Relaxed structures from a DFT study of interstitial La at the 30° Shockley partial in Si (Fd-3m)

They can include metastable forms and reference structures, such as a clean host or a free molecule. Learned potentials proposed many of the starting structures, and made any amorphous part.

The defect in the dipole's cell (LaSi576, charge -1), relaxed in r2SCAN:
577
Lattice="20.5541 -18.8822 0.9265 19.5229 18.8822 -0.7957 0 0 15.3992" pbc="T T T"
Si 11.989 9.027 -0.315
Si 27.568 9.816 -0.273
Si 16.495 5.889 -0.155
Si 25.38 6.665 -0.192
Si 25.362 9.015 -0.195
Si 14.226 9.814 -0.206
Si 14.25 12.184 -0.186
Si 21.014 2.741 -0.052
Si 16.548 3.533 -0.086
Si 23.222 3.531 -0.082
Si 23.167 5.882 -0.137
Si 18.72 6.669 -0.13
Si 18.702 9.025 -0.145
Si 20.926 9.807 -0.142
Si 20.936 12.163 -0.111
Si 23.157 12.946 -0.137
Si 16.494 12.955 -0.12
Si 23.193 15.302 -0.067
Si 16.552 15.315 -0.047
Si 18.796 16.109 -0.019
Si 12.382 -0.414 0.148
Si 18.913 -0.397 0.085
Si 14.552 0.388 0.076
Si 21.116 0.387 0.063
Si 16.845 -3.536 0.214
Si 19.053 -2.75 0.19
Si 12.427 -2.781 0.273
Si 25.749 -2.762 0.267
Si 28.079 -6.674 0.412
Si 10.29 -6.038 0.436
Si 10.287 -3.729 0.439
Si 30.316 -5.852 0.513
Si 30.305 -3.46 0.454
Si 8.051 -6.733 0.552
Si 5.878 -2.777 0.671
Si 32.586 -2.736 0.825
Si 5.955 -0.396 0.851
Si 3.792 0.407 0.941
Si 39.542 -0.404 1.067
Si 37.35 0.411 1.121
Si 4.07 2.761 1.166
Si 6.339 3.526 1.25
Si 6.382 5.89 1.327
Si 32.933 -0.425 1.425
Si 33.143 3.622 1.432
Si 33.151 5.959 1.48
Si 8.631 6.644 1.525
Si 28.699 6.704 1.598
Si 28.693 9.048 1.621
Si 10.876 9.835 1.587
Si 9.189 -0.627 1.72
Si 10.953 2.691 1.684
Si 30.942 2.887 1.671
Si 13.135 5.877 1.682
Si 26.503 5.882 1.716
Si 15.352 9.033 1.731
Si 24.251 9.795 1.739
Si 24.343 2.741 1.839
Si 13.175 3.515 1.765
Si 26.553 3.525 1.762
Si 19.837 5.882 1.802
Si 15.363 6.67 1.755
Si 22.054 6.665 1.789
Si 22.033 9.017 1.778
Si 17.584 9.811 1.777
Si 24.253 12.145 1.769
Si 17.603 12.17 1.807
Si 19.833 12.953 1.823
Si 28.848 -0.418 1.936
Si 17.675 2.744 1.861
Si 19.892 3.528 1.862
Si 19.885 15.31 1.897
Si 22.112 16.105 1.881
Si 15.597 -0.401 2.048
Si 22.235 -0.406 1.995
Si 11.248 0.365 2.045
Si 17.8 0.393 2.008
Si 24.426 0.39 1.97
Si 17.973 -16.103 2.093
Si 20.2 -15.314 2.08
Si 20.178 -3.537 2.124
Si 15.729 -2.754 2.137
Si 22.393 -2.756 2.132
Si 20.249 -12.957 2.154
Si 22.479 -12.178 2.174
Si 15.838 -12.145 2.204
Si 15.832 -9.799 2.233
Si 22.494 -9.819 2.206
Si 18.048 -9.021 2.198
Si 18.021 -6.67 2.189
Si 24.712 -6.684 2.234
Si 13.575 -5.906 2.248
Si 20.237 -5.89 2.182
Si 13.531 -3.553 2.199
Si 26.894 -3.54 2.231
Si 11.391 -9.066 2.346
Si 24.726 -9.045 2.256
Si 26.943 -5.899 2.313
Si 9.172 -2.887 2.33
Si 29.125 -2.734 2.326
Si 29.201 -9.858 2.41
Si 11.379 -6.727 2.372
Si 31.444 -6.666 2.472
Si 6.942 -5.96 2.495
Si 6.963 -3.621 2.546
Si 30.927 0.59 2.452
Si 33.693 -5.909 2.661
Si 33.741 -3.542 2.745
Si 7.259 0.361 2.701
Si 36.011 -2.773 2.817
Si 2.72 -0.408 2.857
Si 0.531 0.401 2.909
Si 36.319 -0.423 3.056
Si 34.176 0.41 3.234
Si 7.484 2.701 3.157
Si 34.215 2.789 3.321
Si 32.036 6.717 3.421
Si 9.753 3.43 3.542
Si 29.781 3.704 3.546
Si 9.756 5.821 3.482
Si 29.798 6.018 3.528
Si 11.99 9.025 3.537
Si 11.99 6.646 3.582
Si 14.227 9.812 3.648
Si 27.581 9.806 3.572
Si 14.316 2.734 3.731
Si 27.641 2.763 3.698
Si 16.489 5.886 3.696
Si 23.174 5.883 3.71
Si 18.715 6.668 3.72
Si 25.388 6.666 3.651
Si 18.701 9.025 3.704
Si 25.367 9.017 3.651
Si 20.925 9.808 3.707
Si 14.25 12.182 3.674
Si 20.941 12.165 3.737
Si 23.165 12.948 3.71
Si 16.492 12.953 3.737
Si 27.7 0.403 3.823
Si 21.019 2.743 3.794
Si 16.541 3.528 3.766
Si 23.229 3.531 3.762
Si 16.548 15.312 3.817
Si 23.214 15.306 3.778
Si 18.79 16.106 3.838
Si 18.939 -0.396 3.93
Si 25.523 -0.409 3.904
Si 21.136 0.391 3.911
Si 21.284 -16.114 3.997
Si 16.902 -15.302 4.045
Si 23.526 -15.323 4.025
Si 19.057 -2.749 4.038
Si 14.441 0.385 3.955
Si 23.584 -12.964 4.102
Si 16.929 -12.947 4.113
Si 19.149 -12.166 4.089
Si 19.154 -9.811 4.12
Si 21.378 -9.032 4.127
Si 21.356 -6.676 4.114
Si 16.907 -5.891 4.114
Si 23.582 -5.9 4.144
Si 16.85 -3.539 4.062
Si 23.524 -3.544 4.076
Si 12.419 -2.776 4.13
Si 25.746 -2.753 4.118
Si 12.229 -0.431 4.053
Si 25.826 -12.192 4.17
Si 12.514 -9.832 4.243
Si 25.849 -9.825 4.193
Si 14.719 -9.026 4.167
Si 14.697 -6.678 4.162
Si 28.088 -9.046 4.309
Si 28.09 -6.669 4.263
Si 10.246 -5.916 4.293
Si 10.228 -3.555 4.303
Si 30.34 -3.472 4.305
Si 8.047 -6.729 4.401
Si 30.329 -5.857 4.366
Si 5.918 -2.796 4.513
Si 6.135 -0.434 4.639
Si 32.62 -2.737 4.664
Si 3.927 0.389 4.746
Si 30.925 0.614 4.853
Si 39.516 -0.41 4.959
Si 37.332 0.4 5.031
Si 4.091 2.753 5.006
Si 32.989 -0.413 5.078
Si 6.354 3.515 5.083
Si 6.392 5.883 5.168
Si 33.143 3.628 5.263
Si 33.149 5.964 5.326
Si 30.94 2.891 5.382
Si 8.637 6.642 5.37
Si 10.877 9.833 5.439
Si 10.925 2.677 5.55
Si 13.125 5.866 5.536
Si 28.691 6.724 5.484
Si 28.688 9.06 5.492
Si 13.16 3.5 5.621
Si 26.529 3.546 5.622
Si 19.838 5.884 5.65
Si 26.495 5.898 5.576
Si 15.358 6.662 5.607
Si 22.055 6.665 5.635
Si 15.351 9.025 5.583
Si 22.033 9.017 5.626
Si 17.585 9.806 5.628
Si 24.25 9.793 5.587
Si 24.249 12.142 5.622
Si 28.944 -0.379 5.698
Si 17.68 2.747 5.707
Si 24.333 2.744 5.696
Si 19.896 3.53 5.708
Si 17.607 12.165 5.657
Si 19.838 12.951 5.672
Si 19.894 15.308 5.743
Si 22.123 16.105 5.723
Si 17.816 0.394 5.832
Si 24.44 0.392 5.823
Si 20.195 -15.314 5.937
Si 15.624 -0.402 5.855
Si 22.243 -0.403 5.851
Si 17.969 -16.111 5.956
Si 20.246 -12.957 6.008
Si 22.475 -12.173 6.027
Si 18.047 -9.021 6.05
Si 18.02 -6.67 6.042
Si 20.237 -5.89 6.032
Si 13.537 -3.556 6.048
Si 20.177 -3.536 5.975
Si 15.734 -2.754 5.98
Si 22.392 -2.755 5.981
Si 11.095 0.346 5.995
Si 15.836 -12.146 6.052
Si 15.831 -9.799 6.083
Si 22.494 -9.814 6.056
Si 24.728 -9.037 6.106
Si 24.718 -6.675 6.084
Si 13.579 -5.908 6.09
Si 26.911 -3.522 6.074
Si 29.147 -2.704 6.148
Si 11.389 -9.067 6.17
Si 11.382 -6.731 6.172
Si 26.951 -5.887 6.16
Si 29.204 -9.858 6.259
Si 31.444 -6.67 6.327
Si 6.936 -5.963 6.349
Si 9.145 -2.875 6.309
Si 6.944 -3.626 6.425
Si 33.688 -5.905 6.519
Si 33.732 -3.538 6.6
Si 35.995 -2.767 6.675
Si 2.786 -0.408 6.66
Si 0.597 0.399 6.728
Si 7.094 0.389 6.656
Si 36.183 -0.405 6.931
Si 9.145 -0.623 6.967
Si 7.454 2.719 7.028
Si 33.988 0.424 7.051
Si 34.176 2.788 7.166
Si 29.827 3.581 7.349
Si 9.748 5.826 7.336
Si 32.032 6.725 7.268
Si 9.738 3.439 7.398
Si 29.824 5.932 7.37
Si 11.986 6.645 7.435
Si 11.99 9.023 7.388
Si 27.566 9.822 7.424
Si 27.648 2.767 7.537
Si 16.495 5.889 7.546
Si 25.377 6.672 7.506
Si 25.359 9.019 7.504
Si 14.228 9.81 7.497
Si 14.252 12.178 7.52
Si 27.804 0.419 7.616
Si 14.331 2.734 7.577
Si 21.012 2.742 7.646
Si 16.549 3.534 7.615
Si 23.219 3.533 7.615
Si 23.166 5.884 7.561
Si 18.721 6.668 7.57
Si 18.703 9.024 7.556
Si 20.927 9.806 7.558
Si 20.937 12.162 7.59
Si 23.158 12.945 7.563
Si 16.495 12.954 7.583
Si 23.194 15.301 7.633
Si 25.601 -0.401 7.73
Si 16.555 15.314 7.66
Si 18.799 16.107 7.682
Si 21.3 -16.115 7.841
Si 12.38 -0.413 7.849
Si 18.91 -0.398 7.782
Si 14.551 0.388 7.778
Si 21.113 0.388 7.756
Si 16.876 -15.309 7.897
Si 23.54 -15.325 7.865
Si 23.59 -12.966 7.945
Si 19.142 -12.169 7.94
Si 16.844 -3.537 7.913
Si 23.53 -3.539 7.922
Si 19.052 -2.75 7.888
Si 16.92 -12.953 7.963
Si 25.832 -12.197 8.013
Si 19.154 -9.813 7.97
Si 25.851 -9.828 8.04
Si 14.713 -9.028 8.017
Si 21.378 -9.032 7.977
Si 14.688 -6.679 8.013
Si 21.36 -6.675 7.963
Si 16.899 -5.89 7.965
Si 23.586 -5.896 7.992
Si 12.426 -2.78 7.973
Si 25.754 -2.748 7.96
Si 12.498 -9.812 8.093
Si 28.088 -6.666 8.113
Si 10.29 -6.037 8.135
Si 10.287 -3.728 8.139
Si 28.088 -9.045 8.157
Si 30.323 -5.844 8.212
Si 30.324 -3.454 8.151
Si 8.049 -6.729 8.251
Si 5.879 -2.779 8.372
Si 32.596 -2.724 8.519
Si 5.956 -0.398 8.553
Si 3.793 0.406 8.645
Si 39.558 -0.408 8.77
Si 37.37 0.401 8.824
Si 4.071 2.761 8.867
Si 6.339 3.525 8.949
Si 32.86 -0.385 8.958
Si 6.383 5.89 9.027
Si 33.124 3.619 9.125
Si 33.144 5.956 9.171
Si 8.631 6.644 9.224
Si 30.906 2.904 9.29
Si 28.694 6.729 9.294
Si 28.688 9.064 9.324
Si 10.874 9.837 9.286
Si 9.189 -0.628 9.422
Si 10.952 2.691 9.384
Si 13.135 5.876 9.383
Si 26.499 5.902 9.421
Si 15.353 9.031 9.434
Si 24.252 9.796 9.441
Si 24.337 2.747 9.54
Si 13.176 3.514 9.466
Si 26.535 3.55 9.465
Si 19.838 5.882 9.503
Si 15.364 6.669 9.457
Si 22.056 6.665 9.49
Si 22.034 9.017 9.479
Si 17.585 9.809 9.478
Si 24.253 12.145 9.47
Si 17.603 12.168 9.508
Si 19.833 12.953 9.525
Si 28.82 -0.4 9.588
Si 24.446 0.393 9.632
Si 17.677 2.745 9.561
Si 19.894 3.528 9.563
Si 19.885 15.31 9.599
Si 22.112 16.104 9.583
Si 15.6 -0.4 9.748
Si 22.25 -0.402 9.675
Si 11.248 0.365 9.746
Si 17.804 0.393 9.707
Si 17.978 -16.111 9.791
Si 20.202 -15.317 9.778
Si 20.18 -3.536 9.821
Si 15.731 -2.753 9.837
Si 22.396 -2.754 9.827
Si 30.886 0.624 9.776
Si 20.25 -12.959 9.853
Si 22.479 -12.179 9.873
Si 15.832 -12.149 9.902
Si 15.83 -9.802 9.93
Si 22.493 -9.82 9.904
Si 18.046 -9.022 9.897
Si 18.021 -6.671 9.887
Si 24.711 -6.683 9.933
Si 13.575 -5.904 9.947
Si 20.238 -5.89 9.879
Si 13.532 -3.552 9.899
Si 26.893 -3.534 9.925
Si 11.391 -9.062 10.046
Si 24.725 -9.044 9.954
Si 26.94 -5.895 10.011
Si 9.172 -2.888 10.031
Si 29.115 -2.718 10.003
Si 29.2 -9.857 10.11
Si 11.379 -6.724 10.072
Si 31.442 -6.663 10.172
Si 6.943 -5.962 10.197
Si 6.963 -3.623 10.247
Si 33.69 -5.904 10.362
Si 33.735 -3.536 10.435
Si 7.259 0.36 10.403
Si 36.002 -2.77 10.518
Si 2.719 -0.409 10.563
Si 0.529 0.399 10.615
Si 36.28 -0.413 10.736
Si 34.122 0.414 10.825
Si 7.483 2.701 10.858
Si 34.216 2.786 11.005
Si 32.04 6.72 11.116
Si 9.753 3.43 11.242
Si 29.77 3.724 11.169
Si 9.755 5.821 11.182
Si 29.796 6.032 11.222
Si 11.989 9.027 11.237
Si 11.989 6.647 11.282
Si 14.225 9.816 11.348
Si 27.581 9.808 11.279
Si 14.317 2.733 11.431
Si 27.641 2.767 11.385
Si 16.49 5.885 11.397
Si 23.177 5.884 11.412
Si 18.717 6.667 11.421
Si 25.389 6.672 11.358
Si 18.702 9.024 11.405
Si 25.367 9.022 11.356
Si 20.926 9.808 11.407
Si 14.245 12.186 11.373
Si 20.942 12.165 11.438
Si 23.166 12.948 11.411
Si 16.49 12.953 11.436
Si 27.655 0.403 11.458
Si 21.023 2.743 11.497
Si 16.542 3.527 11.466
Si 23.232 3.532 11.467
Si 16.544 15.312 11.511
Si 23.214 15.305 11.479
Si 18.784 16.108 11.538
Si 18.951 -0.395 11.626
Si 25.495 -0.408 11.592
Si 21.154 0.391 11.603
Si 21.282 -16.115 11.698
Si 16.9 -15.298 11.735
Si 23.525 -15.324 11.725
Si 19.061 -2.748 11.737
Si 14.443 0.385 11.656
Si 23.582 -12.966 11.801
Si 16.932 -12.944 11.808
Si 19.15 -12.165 11.787
Si 19.155 -9.809 11.819
Si 21.378 -9.032 11.826
Si 21.355 -6.676 11.813
Si 16.91 -5.889 11.813
Si 23.58 -5.902 11.843
Si 16.854 -3.538 11.761
Si 23.524 -3.545 11.774
Si 12.42 -2.776 11.83
Si 25.742 -2.751 11.813
Si 12.231 -0.431 11.753
Si 25.823 -12.194 11.868
Si 12.516 -9.831 11.941
Si 25.845 -9.828 11.892
Si 14.721 -9.023 11.865
Si 14.699 -6.676 11.859
Si 28.083 -9.047 12.007
Si 28.08 -6.671 11.964
Si 10.247 -5.917 11.994
Si 10.229 -3.556 12.004
Si 30.314 -3.466 11.994
Si 8.048 -6.728 12.106
Si 30.314 -5.85 12.059
Si 30.947 0.683 12.135
Si 5.919 -2.797 12.214
Si 32.595 -2.725 12.345
Si 6.134 -0.435 12.341
Si 3.926 0.388 12.448
Si 32.977 -0.391 12.694
Si 39.487 -0.405 12.658
Si 37.293 0.407 12.716
Si 4.089 2.752 12.706
Si 6.352 3.515 12.783
Si 6.39 5.883 12.868
Si 30.999 2.952 12.961
Si 33.193 3.66 12.953
Si 33.174 5.986 13.02
Si 8.635 6.642 13.069
Si 10.872 9.838 13.135
Si 10.925 2.677 13.249
Si 13.125 5.867 13.235
Si 28.697 6.711 13.184
Si 28.694 9.052 13.198
Si 28.752 -0.47 13.337
Si 13.16 3.5 13.32
Si 26.544 3.538 13.32
Si 26.499 5.892 13.28
Si 15.358 6.662 13.306
Si 22.057 6.665 13.336
Si 15.35 9.026 13.281
Si 22.033 9.016 13.327
Si 17.584 9.806 13.327
Si 24.25 9.794 13.291
Si 24.249 12.143 13.324
Si 17.681 2.745 13.407
Si 24.341 2.745 13.401
Si 19.897 3.529 13.41
Si 19.84 5.883 13.35
Si 17.606 12.166 13.355
Si 19.836 12.953 13.371
Si 19.891 15.31 13.441
Si 22.121 16.105 13.423
Si 17.825 0.393 13.53
Si 24.441 0.394 13.526
Si 20.187 -15.317 13.636
Si 15.631 -0.403 13.554
Si 22.245 -0.402 13.556
Si 17.958 -16.107 13.651
Si 20.241 -12.961 13.706
Si 22.47 -12.18 13.725
Si 15.855 -12.125 13.747
Si 18.055 -9.011 13.749
Si 18.025 -6.663 13.741
Si 20.241 -5.885 13.732
Si 13.539 -3.557 13.747
Si 20.181 -3.533 13.675
Si 15.736 -2.755 13.679
Si 22.397 -2.753 13.682
Si 11.096 0.346 13.694
Si 15.841 -9.785 13.781
Si 22.487 -9.823 13.755
Si 24.717 -9.051 13.805
Si 24.702 -6.693 13.784
Si 13.581 -5.909 13.789
Si 26.885 -3.554 13.771
Si 29.104 -2.74 13.845
Si 11.393 -9.07 13.87
Si 11.383 -6.733 13.873
Si 26.928 -5.912 13.863
Si 29.2 -9.858 13.957
Si 31.435 -6.663 14.021
Si 9.146 -2.876 14.009
Si 6.936 -5.963 14.053
Si 6.945 -3.626 14.126
Si 33.678 -5.894 14.215
Si 33.717 -3.519 14.284
Si 35.981 -2.773 14.366
Si 2.775 -0.407 14.358
Si 0.582 0.4 14.423
Si 7.095 0.39 14.354
Si 36.154 -0.412 14.626
Si 9.146 -0.623 14.664
Si 7.454 2.72 14.727
Si 33.97 0.457 14.768
La 30.892 0.581 14.91
Si 34.196 2.813 14.872
Si 29.857 3.558 15.046
Si 9.748 5.827 15.035
Si 32.051 6.719 14.967
Si 9.737 3.439 15.097
Si 29.846 5.92 15.069
Si 11.985 6.648 15.132
Si 27.664 2.722 15.227
Si 27.725 0.354 15.313
Si 14.33 2.734 15.276
Si 21.294 -16.115 15.54
Si 25.539 -0.416 15.469
Si 16.89 -15.28 15.596
Si 23.535 -15.326 15.565
Si 23.587 -12.967 15.645
Si 19.151 -12.157 15.64
Si 23.526 -3.544 15.627
Si 16.933 -12.93 15.662
Si 25.829 -12.199 15.713
Si 19.159 -9.804 15.67
Si 25.847 -9.831 15.74
Si 14.716 -9.029 15.717
Si 21.381 -9.028 15.678
Si 14.688 -6.68 15.713
Si 21.359 -6.673 15.664
Si 16.9 -5.889 15.665
Si 23.584 -5.899 15.694
Si 12.501 -9.815 15.793
Si 28.086 -9.049 15.857
